Relaxed crystal structures

La3AgSnS7 (P63), relaxed in r2SCAN+rVV10:
{"group": "P6_3", "cell": {"a": 10.431, "c": 6.013}, "sites": [["Ag", "2a", 0, 0, 0], ["La", "6c", 0.1324, 0.3593, 0.064], ["Sn", "2b", "1/3", "2/3", 0.6415], ["S", "2b", "1/3", "2/3", 0.2503], ["S", "6c", 0.0935, 0.5769, 0.8083], ["S", "6c", 0.1013, 0.2675, 0.5401]]}

Er3CuGeS7 (P63), relaxed in r2SCAN+rVV10:
{"group": "P6_3", "cell": {"a": 9.678, "c": 5.83}, "sites": [["Er", "6c", 0.1406, 0.3591, 0], ["Cu", "2a", 0, 0, 0.0812], ["Ge", "2b", "1/3", "2/3", 0.4198], ["S", "2b", "1/3", "2/3", 0.7963], ["S", "6c", 0.0949, 0.5726, 0.2584], ["S", "6c", 0.1066, 0.2615, 0.5535]]}

Er3CuSnS7 (P63), relaxed in r2SCAN+rVV10:
{"group": "P6_3", "cell": {"a": 9.59, "c": 6.189}, "sites": [["Er", "6c", 0.1565, 0.3604, 0], ["Cu", "2a", 0, 0, 0.1217], ["Sn", "2b", "1/3", "2/3", 0.4365], ["S", "2b", "1/3", "2/3", 0.8204], ["S", "6c", 0.0802, 0.5572, 0.2526], ["S", "6c", 0.1198, 0.2636, 0.5831]]}

La3AgSiS7 (P63), relaxed in r2SCAN+rVV10:
{"group": "P6_3", "cell": {"a": 10.435, "c": 5.798}, "sites": [["Ag", "2a", 0, 0, 0], ["La", "6c", 0.1221, 0.3599, 0.0455], ["Si", "2b", "1/3", "2/3", 0.6325], ["S", "2b", "1/3", "2/3", 0.2703], ["S", "6c", 0.0881, 0.2648, 0.5327], ["S", "6c", 0.118, 0.592, 0.7732]]}

La3CuSiS7 (P63), relaxed in r2SCAN+rVV10:
{"group": "P6_3", "cell": {"a": 10.307, "c": 5.822}, "sites": [["Cu", "2a", 0, 0, 0.015], ["La", "6c", 0.1246, 0.3574, 0.0379], ["Si", "2b", "1/3", "2/3", 0.6227], ["S", "2b", "1/3", "2/3", 0.2621], ["S", "6c", 0.0854, 0.2476, 0.5247], ["S", "6c", 0.1148, 0.5885, 0.7607]]}
